Relaxed structures: P-62m Pt2Ge(11-21) on I4/mmm KAgO(101)

1 cell of Pt2Ge(11-21) on 1 of KAgO(101), with [2-1-1-3] along [1-1-1]; the film is strained by +0.1% and −3.9% in the plane and +3.9% along its normal. The learned potential PET-MAD placed the film on the substrate, for up to three pairs of terminations. DFT then relaxed up to 6 Å on each side of the interface, with the rest of the substrate held and the rest of the film rigid, and the same atoms of each slab alone.

The interface (16 Ag, 15 Ge, 16 K, 16 O and 30 Pt atoms), relaxed in r2SCAN+rVV10:
93
Lattice="7.4203 0 0 0.9846 7.3546 0 0 0 44.8" pbc="T T F"
K 4.741 2.208 6.823
O 5.081 4.41 7.788
K 1.494 1.378 8.423
Ag 5.001 6.348 8.36
Ag 6.958 4.114 8.49
O 4.003 0.964 8.991
O 1.416 3.82 9.223
Ag 5.897 0.684 9.775
Ag 1.417 5.769 9.852
K 3.861 3.48 9.978
O 0.369 0.362 10.517
K 2.867 0.197 11.473
K 0.546 2.823 11.533
O 3.017 2.64 12.457
K 7.969 6.973 13.008
Ag 4.923 2.365 13.15
Ag 2.998 4.565 13.15
O 6.829 2.129 13.858
O 3.017 6.486 13.858
Ag 6.848 4.05 14.565
Ag 4.923 6.25 14.565
K 1.877 1.642 14.708
O 6.829 5.976 15.259
K 6 1.09 16.223
K 1.877 5.802 16.223
O 1.048 0.917 17.187
K 6 5.25 17.738
Ag 2.954 0.642 17.881
Ag 1.029 2.842 17.881
O 4.86 0.406 18.588
O 1.048 4.763 18.588
Ag 4.879 2.327 19.296
Ag 2.954 4.527 19.296
K 8.312 7.274 19.438
O 4.859 4.245 20.005
K 7.344 4.113 20.931
K 4.992 6.719 20.953
O 7.429 6.628 21.893
Ag 1.948 6.3 22.436
K 4.237 3.363 22.529
Ag 6.677 1.203 22.562
O 3.754 5.827 23.242
O 6.881 3.103 23.309
Ag 2.844 0.344 24.095
K 6.189 5.575 24.22
K 1.7 4.247 24.624
O 3.282 2.262 24.742
Ag 6.708 2.047 25.171
Ge 3.63 2.288 26.466
Ge 0.48 0.205 26.883
Pt 5.427 0.608 27.128
Pt 5.658 3.521 27.287
Pt 0.845 2.643 27.485
Pt 7.743 5.506 27.531
Pt 3.031 4.285 27.744
Ge 5.174 5.844 27.831
Pt 2.7 0.516 27.879
Ge 6.421 2.074 29.148
Ge 1.459 4.81 29.587
Pt 1.467 7.353 29.585
Pt 5.09 0.101 29.948
Pt 4.151 2.781 29.899
Pt 6.393 4.642 30.008
Pt 3.759 5.706 30.024
Ge 2.708 0.813 30.532
Pt 0.98 2.622 30.555
Ge 4.483 4.257 31.907
Ge 7.285 6.653 31.873
Pt 6.1 1.88 32.19
Pt 1.959 4.745 32.191
Pt 4.722 6.76 32.517
Pt 0.972 0.22 32.552
Pt 3.295 2.252 32.552
Pt 6.583 4.632 32.99
Ge 0.865 2.686 33.157
Ge 4.719 1.188 34.263
Ge 2.841 5.999 34.254
Pt 4.411 3.712 34.761
Pt 7.815 6.663 34.782
Pt 2.067 1.277 35.001
Pt 6.805 2.073 35.156
Pt 1.671 4.057 35.164
Pt 4.911 6.553 35.389
Ge 6.581 4.644 35.577
Pt 4.599 1.665 36.904
Pt 2.37 6.192 36.912
Ge 6.992 1.169 37.503
Ge 2.522 3.76 37.519
Pt 4.804 4.489 37.525
Pt 6.951 6.362 37.528
Pt 7.457 3.608 37.626
Pt 1.951 1.437 37.752
Ge 4.557 6.945 37.982

The strained slab of P-62m Pt2Ge(11-21) alone (15 Ge and 30 Pt atoms), relaxed in r2SCAN+rVV10:
45
Lattice="7.4203 0 0 0.9846 7.3546 0 0 0 25.6" pbc="T T F"
Ge 3.909 2.706 7.387
Ge 0.605 0.733 7.541
Pt 5.625 0.91 7.56
Pt 6.265 3.668 7.554
Pt 1.452 3.039 7.651
Pt 3.447 5.076 7.745
Pt 8.148 5.767 7.748
Ge 5.666 6.056 8.113
Pt 2.901 0.574 8.37
Ge 6.15 2.576 9.73
Ge 1.763 4.678 9.702
Pt 1.548 7.312 10.03
Pt 3.686 2.872 10.072
Pt 6.687 5.007 10.302
Pt 5.143 0.416 10.35
Pt 3.937 5.696 10.439
Pt 0.893 2.688 10.889
Ge 2.676 0.798 10.996
Ge 4.597 4.232 12.228
Ge 7.357 6.695 12.189
Pt 6.161 1.947 12.569
Pt 2.02 4.812 12.57
Pt 1.033 0.288 12.931
Pt 3.356 2.319 12.931
Pt 4.783 6.828 12.896
Pt 6.644 4.7 13.369
Ge 0.926 2.754 13.536
Ge 4.78 1.255 14.642
Ge 2.902 6.067 14.633
Pt 4.472 3.78 15.14
Pt 7.876 6.73 15.161
Pt 2.128 1.344 15.381
Pt 6.866 2.141 15.535
Pt 1.732 4.124 15.543
Pt 4.972 6.62 15.768
Ge 6.642 4.711 15.956
Pt 4.66 1.733 17.283
Pt 2.431 6.259 17.292
Ge 7.053 1.237 17.882
Ge 2.583 3.827 17.898
Pt 4.865 4.557 17.904
Pt 7.012 6.429 17.907
Pt 7.518 3.676 18.005
Pt 2.012 1.504 18.131
Ge 4.618 7.013 18.361
